Relaxed structures: Pm-3m Cu3Au(110) on Pm-3m LaSn3(110)

3 cells of Cu3Au(110) on 2 of LaSn3(110), with [1-11] along [1-10]; the film is strained by +4.8% and +4.8% in the plane and −2.9% along its normal. The learned potential PET-MAD placed the film on the substrate, for up to three pairs of terminations. DFT then relaxed up to 6 Å on each side of the interface, with the rest of the substrate held and the rest of the film rigid, and the same atoms of each slab alone.

The interface (15 Au, 45 Cu, 8 La and 24 Sn atoms), relaxed in r2SCAN+rVV10:
92
Lattice="0 6.7616 0 -9.5623 0 0 0 0 38.4" pbc="T T F"
Sn -7.196 1.555 6.65
Sn -2.415 1.555 6.65
Sn -4.81 6.716 7.677
Sn -0.029 6.716 7.677
La -4.788 3.381 8.193
La -0.006 3.381 8.193
Sn -7.167 1.441 9.621
Sn -2.385 1.441 9.621
Sn -7.176 5.01 9.874
Sn -2.394 5.01 9.874
Sn -4.789 3.389 11.429
Sn -0.008 3.389 11.429
La -4.782 0.038 11.473
La -0.001 0.038 11.473
Sn -7.172 1.69 13.081
Sn -2.391 1.69 13.081
Sn -7.172 5.071 13.081
Sn -2.391 5.071 13.081
Sn -9.551 0.04 14.753
Sn -4.81 0.066 14.752
La -0.057 3.447 14.79
La -4.738 3.474 14.767
Sn -2.416 1.482 16.231
Sn -7.145 1.751 16.297
Sn -7.191 4.946 16.448
Sn -2.427 5.02 16.661
La -9.422 0.128 18.02
La -4.958 6.695 18.035
Sn -0.303 3.427 18.231
Sn -3.773 2.955 18.79
Sn -7.133 4.332 19.403
Sn -2.17 5.884 19.927
Au -7.609 0.18 20.52
Au -1.456 2.308 20.497
Cu -3.771 0.95 20.579
Cu -5.932 2.236 20.551
Cu -9.481 4.683 20.601
Au -4.6 4.803 20.67
Cu -8.512 2.423 21.745
Cu -0.437 0.21 21.863
Cu -6.939 4.715 22.023
Cu -5.476 0.134 22.06
Cu -3.711 2.695 22.143
Cu -2.127 4.549 22.115
Cu -7.793 0.246 23.148
Au -2.922 0.238 23.085
Cu -1.247 2.368 23.11
Au -6.156 2.45 23.159
Au -9.288 4.681 23.166
Cu -4.573 4.797 23.218
Cu -0.559 0.179 24.438
Cu -8.517 2.442 24.418
Cu -5.298 0.242 24.499
Cu -3.743 2.422 24.523
Cu -6.922 4.712 24.488
Cu -2.116 4.751 24.515
Au -7.706 0.203 25.705
Cu -2.925 0.203 25.705
Cu -6.112 2.456 25.705
Au -1.331 2.456 25.705
Cu -9.3 4.71 25.705
Au -4.519 4.71 25.705
Cu -5.316 0.203 26.984
Cu -0.534 0.203 26.984
Cu -8.503 2.456 26.984
Cu -3.722 2.456 26.984
Cu -6.909 4.71 26.984
Cu -2.128 4.71 26.984
Cu -7.706 0.203 28.284
Au -2.922 0.203 28.257
Au -6.11 2.457 28.257
Cu -1.331 2.457 28.284
Au -9.297 4.711 28.257
Cu -4.518 4.711 28.284
Cu -5.338 0.169 29.444
Cu -0.507 0.24 29.445
Cu -8.525 2.423 29.444
Cu -3.694 2.494 29.445
Cu -6.882 4.748 29.445
Cu -2.15 4.676 29.444
Au -7.697 0.209 30.917
Cu -2.916 0.212 30.875
Cu -6.104 2.466 30.875
Au -1.322 2.463 30.917
Cu -9.291 4.719 30.875
Au -4.51 4.717 30.917
Cu -0.601 0.104 31.817
Cu -5.229 0.321 31.815
Cu -3.789 2.357 31.817
Cu -8.416 2.574 31.815
Cu -6.976 4.611 31.817
Cu -2.041 4.828 31.815

The strained slab of Pm-3m Cu3Au(110) alone (15 Au and 45 Cu atoms), relaxed in r2SCAN+rVV10:
60
Lattice="0 6.7616 0 -9.5623 0 0 0 0 25.6" pbc="T T F"
Au -7.732 0.215 7.264
Cu -2.951 0.215 7.252
Cu -6.139 2.469 7.252
Au -1.357 2.469 7.264
Cu -9.326 4.723 7.252
Au -4.545 4.722 7.264
Cu -5.325 0.24 8.402
Cu -0.578 0.188 8.402
Cu -3.765 2.442 8.402
Cu -8.512 2.494 8.402
Cu -6.953 4.696 8.402
Cu -2.137 4.748 8.402
Cu -7.734 0.215 9.746
Au -2.952 0.214 9.74
Au -6.139 2.468 9.74
Cu -1.359 2.469 9.746
Au -9.327 4.722 9.74
Cu -4.547 4.723 9.746
Cu -5.345 0.211 10.99
Cu -0.56 0.217 10.991
Cu -8.533 2.465 10.99
Cu -3.748 2.471 10.991
Cu -6.935 4.725 10.991
Cu -2.158 4.719 10.99
Au -7.735 0.214 12.256
Cu -2.954 0.214 12.256
Cu -6.141 2.468 12.256
Au -1.36 2.468 12.256
Cu -9.329 4.721 12.256
Au -4.547 4.721 12.256
Cu -5.344 0.214 13.535
Cu -0.563 0.214 13.535
Cu -8.532 2.468 13.535
Cu -3.751 2.468 13.535
Cu -6.938 4.721 13.535
Cu -2.157 4.721 13.535
Cu -7.734 0.214 14.834
Au -2.951 0.214 14.807
Au -6.139 2.468 14.807
Cu -1.359 2.468 14.834
Au -9.326 4.722 14.807
Cu -4.547 4.722 14.834
Cu -5.366 0.18 15.995
Cu -0.535 0.251 15.995
Cu -8.554 2.434 15.995
Cu -3.723 2.505 15.995
Cu -2.179 4.688 15.995
Cu -6.91 4.759 15.995
Cu -2.945 0.223 17.425
Cu -6.132 2.477 17.425
Cu -9.32 4.731 17.425
Au -7.726 0.221 17.468
Au -1.351 2.475 17.468
Au -4.538 4.728 17.468
Cu -0.63 0.115 18.367
Cu -5.257 0.332 18.365
Cu -3.817 2.369 18.367
Cu -8.445 2.586 18.365
Cu -7.005 4.623 18.367
Cu -2.07 4.84 18.365

The interface (15 Au, 45 Cu, 8 La and 24 Sn atoms), relaxed in r2SCAN+rVV10:
92
Lattice="0 6.7616 0 -9.5623 0 0 0 0 38.4" pbc="T T F"
Sn -4.785 3.388 6.855
Sn -0.004 3.388 6.855
La -4.781 0.005 7.226
La 0 0.005 7.226
Sn -7.171 1.873 8.448
Sn -2.39 1.873 8.448
Sn -7.171 4.894 8.445
Sn -2.389 4.894 8.445
Sn -4.782 -0.001 10.384
Sn -0.001 -0.001 10.384
La -4.784 3.381 10.393
La -0.002 3.381 10.393
Sn -7.172 1.69 11.962
Sn -2.391 1.69 11.962
Sn -7.172 5.071 11.962
Sn -2.391 5.071 11.962
La -4.781 0 13.652
La 0 0 13.652
Sn -4.781 3.381 13.652
Sn 0 3.381 13.652
Sn -2.401 1.742 15.324
Sn -7.195 1.76 15.316
Sn -7.147 5.011 15.32
Sn -2.38 5.03 15.332
Sn -0.022 0.041 16.916
Sn -4.772 6.739 16.917
La -4.768 3.36 17.084
La -0.005 3.419 17.084
Sn -6.646 1.333 18.811
Sn -7.703 5.466 18.803
Sn -1.747 1.365 18.923
Sn -3.047 5.434 18.932
Cu -8.895 1.238 20.302
Au -4.142 1.226 20.293
Cu -5.463 5.585 20.304
Au -0.645 5.591 20.291
Au -7.173 3.406 20.408
Cu -2.385 3.402 20.364
Cu -1.613 1.143 21.646
Cu -4.767 3.431 21.619
Cu -0.015 3.393 21.622
Cu -3.173 5.678 21.646
Cu -6.396 1.163 21.664
Cu -7.951 5.659 21.659
Au -8.772 1.155 22.88
Cu -3.986 1.164 22.864
Cu -7.172 3.412 22.913
Au -2.392 3.412 22.897
Au -5.574 5.668 22.881
Cu -0.796 5.66 22.863
Cu -6.379 1.145 24.172
Cu -1.6 1.146 24.157
Cu -4.779 3.414 24.161
Cu -0.004 3.407 24.162
Cu -7.969 5.678 24.17
Cu -3.184 5.677 24.158
Cu -8.767 1.157 25.418
Au -3.986 1.157 25.418
Au -7.173 3.411 25.418
Cu -2.392 3.411 25.418
Cu -5.58 5.665 25.418
Au -0.798 5.665 25.418
Cu -6.376 1.157 26.697
Cu -1.595 1.157 26.697
Cu -4.783 3.411 26.697
Cu -0.002 3.411 26.697
Cu -7.97 5.665 26.697
Cu -3.189 5.665 26.697
Au -8.764 1.158 27.97
Cu -3.985 1.158 27.997
Cu -7.173 3.412 27.997
Au -2.39 3.412 27.97
Au -5.577 5.666 27.97
Cu -0.798 5.666 27.997
Cu -1.617 1.124 29.157
Cu -6.349 1.195 29.158
Cu -9.536 3.449 29.158
Cu -4.805 3.378 29.157
Cu -7.992 5.631 29.157
Cu -3.161 5.702 29.158
Cu -8.758 1.167 30.588
Au -3.977 1.164 30.63
Au -7.164 3.418 30.63
Cu -2.383 3.421 30.588
Cu -5.571 5.674 30.588
Au -0.789 5.672 30.63
Cu -6.443 1.059 31.529
Cu -1.508 1.276 31.527
Cu -0.069 3.312 31.529
Cu -4.696 3.529 31.527
Cu -3.256 5.566 31.529
Cu -7.883 5.783 31.527

The interface (15 Au, 45 Cu, 8 La and 24 Sn atoms), relaxed in r2SCAN+rVV10:
92
Lattice="0 6.7616 0 -9.5623 0 0 0 0 38.4" pbc="T T F"
Sn -7.196 1.555 6.616
Sn -2.415 1.555 6.616
Sn -4.81 6.716 7.643
Sn -0.029 6.716 7.643
La -4.788 3.381 8.159
La -0.006 3.381 8.159
Sn -7.167 1.441 9.587
Sn -2.385 1.441 9.587
Sn -7.176 5.01 9.84
Sn -2.394 5.01 9.84
La -4.782 0.038 11.439
La -0.001 0.038 11.439
Sn -4.789 3.389 11.395
Sn -0.008 3.389 11.395
Sn -7.172 1.69 13.046
Sn -2.391 1.69 13.046
Sn -7.172 5.071 13.046
Sn -2.391 5.071 13.046
La -4.78 3.451 14.738
La -0.009 3.461 14.741
Sn -4.768 0.068 14.779
Sn -0.024 0.074 14.779
Sn -7.182 1.647 16.341
Sn -7.161 5.207 16.29
Sn -2.401 5.182 16.339
Sn -2.394 1.66 16.379
La -4.803 0.016 18.19
Sn -9.537 3.191 18.173
Sn -4.84 3.253 18.165
La -0.013 6.724 18.177
Sn -2.353 4.567 19.291
Sn -7.16 4.688 19.259
Cu -6.011 2.242 20.426
Cu -1.221 2.222 20.419
Cu -7.372 0.173 20.589
Cu -9.417 4.345 20.629
Cu -4.564 4.569 20.614
Cu -2.754 6.758 20.608
Au -0.32 0.024 21.591
Cu -5.113 0.058 21.623
Cu -8.376 2.223 21.595
Au -3.599 2.254 21.615
Cu -2.065 4.501 21.819
Au -6.855 4.46 21.888
Cu -7.595 0.028 23.044
Cu -5.997 2.193 22.956
Cu -1.202 2.266 22.958
Cu -4.414 4.503 23.049
Cu -2.761 0.078 23.055
Cu -9.231 4.562 23.053
Au -5.194 0.016 24.249
Cu -0.426 0.043 24.227
Au -8.388 2.283 24.237
Cu -3.609 2.279 24.227
Cu -6.795 4.539 24.341
Au -2.02 4.537 24.306
Cu -7.591 0.021 25.532
Cu -2.809 0.021 25.532
Cu -5.997 2.275 25.532
Cu -1.216 2.275 25.532
Cu -9.184 4.529 25.532
Cu -4.403 4.529 25.532
Cu -5.2 0.021 26.811
Au -0.419 0.021 26.811
Cu -8.388 2.275 26.811
Au -3.606 2.275 26.811
Au -6.794 4.529 26.811
Cu -2.013 4.529 26.811
Cu -7.594 0.016 28.093
Cu -2.804 0.025 28.093
Cu -5.992 2.279 28.093
Cu -1.219 2.27 28.093
Cu -9.179 4.533 28.093
Cu -4.406 4.524 28.093
Au -5.196 0.021 29.324
Cu -0.422 0.024 29.338
Au -8.384 2.275 29.324
Cu -3.609 2.278 29.338
Cu -6.796 4.532 29.338
Au -2.009 4.529 29.324
Cu -7.575 0.036 30.685
Cu -2.814 0.005 30.687
Cu -6.002 2.259 30.687
Cu -1.2 2.29 30.685
Cu -9.189 4.513 30.687
Cu -4.388 4.543 30.685
Cu -5.194 0.025 31.821
Au -0.411 0.021 31.838
Cu -8.381 2.279 31.821
Au -3.599 2.275 31.838
Au -6.786 4.529 31.838
Cu -2.006 4.532 31.821

The strained slab of Pm-3m Cu3Au(110) alone (15 Au and 45 Cu atoms), relaxed in r2SCAN+rVV10:
60
Lattice="0 6.7616 0 -9.5623 0 0 0 0 25.6" pbc="T T F"
Cu -7.495 0.184 7.246
Cu -6.05 2.227 7.23
Cu -1.12 2.427 7.241
Cu -9.24 4.471 7.234
Cu -4.309 4.68 7.245
Cu -2.863 6.721 7.233
Au -0.403 0.061 8.134
Au -3.589 2.31 8.133
Au -6.777 4.576 8.134
Cu -5.183 0.071 8.172
Cu -8.369 2.325 8.175
Cu -1.996 4.571 8.174
Cu -2.79 0.069 9.604
Cu -5.977 2.318 9.601
Cu -1.244 2.251 9.607
Cu -4.437 4.495 9.611
Cu -9.165 4.576 9.605
Cu -7.626 6.751 9.611
Au -5.209 0.024 10.791
Cu -0.431 0.025 10.767
Au -8.395 2.278 10.792
Cu -3.618 2.278 10.767
Cu -6.805 4.529 10.768
Au -2.022 4.533 10.792
Cu -7.603 0.021 12.064
Cu -2.822 0.021 12.064
Cu -6.01 2.275 12.064
Cu -1.228 2.275 12.064
Cu -9.197 4.529 12.064
Cu -4.416 4.529 12.064
Cu -5.213 0.021 13.343
Au -0.432 0.021 13.343
Cu -8.4 2.275 13.343
Au -3.619 2.275 13.343
Au -6.806 4.529 13.343
Cu -2.025 4.529 13.343
Cu -7.606 0.016 14.626
Cu -2.817 0.025 14.626
Cu -6.004 2.279 14.626
Cu -1.231 2.27 14.626
Cu -9.192 4.533 14.626
Cu -4.419 4.524 14.626
Au -5.209 0.021 15.857
Cu -0.434 0.025 15.871
Au -8.396 2.275 15.857
Cu -3.622 2.278 15.871
Cu -6.809 4.532 15.871
Au -2.021 4.529 15.857
Cu -7.588 0.036 17.217
Cu -2.827 0.006 17.219
Cu -6.014 2.26 17.219
Cu -1.213 2.29 17.217
Cu -9.201 4.513 17.219
Cu -4.4 4.544 17.217
Cu -5.206 0.025 18.353
Au -0.424 0.021 18.37
Cu -8.394 2.279 18.353
Au -3.611 2.275 18.37
Au -6.799 4.529 18.37
Cu -2.019 4.533 18.353
